Relaxed surfaces of TiOF (P21/c)

Miller indices refer to the conventional cell with roughly a = 6.0 Å, b = 4.8 Å, c = 5.6 Å, beta = 122.5°. A slab's termination, or an adsorbate's site, needn't be the most stable one. Unless it was free, the lattice is the bulk crystal's, which may come from another functional.

A (100) slab (12 F, 12 O and 12 Ti atoms, net moment 12 μB), relaxed in r2SCAN+rVV10:
36
Lattice="4.754 0 0 0 5.6194 0 0 0 29.0195" pbc="T T F"
F 1.385 1.948 7.432
F 0.992 4.757 7.432
Ti 2.342 0.42 8.34
Ti 0.035 3.23 8.34
O 3.759 1.642 8.821
O 3.372 4.452 8.821
O 1.404 0.401 9.996
O 0.973 3.211 9.996
Ti 0.024 1.597 10.5
Ti 2.353 4.407 10.5
F 3.286 2.741 11.459
F 3.845 5.55 11.459
F 0.888 1.558 12.458
F 1.489 4.368 12.458
Ti 2.436 2.696 13.403
Ti 4.695 5.506 13.403
O 3.339 1.092 13.957
O 3.792 3.902 13.957
O 1.415 2.751 15.063
O 0.962 5.561 15.063
Ti 2.318 1.147 15.616
Ti 0.059 3.956 15.616
F 3.866 2.285 16.561
F 3.265 5.094 16.561
F 1.468 1.102 17.561
F 0.909 3.912 17.561
Ti 4.73 2.246 18.519
Ti 2.401 5.056 18.519
O 3.781 0.632 19.023
O 3.35 3.442 19.023
O 0.995 2.201 20.198
O 1.382 5.01 20.198
Ti 4.719 0.613 20.679
Ti 2.412 3.422 20.679
F 3.369 1.895 21.587
F 3.762 4.705 21.587
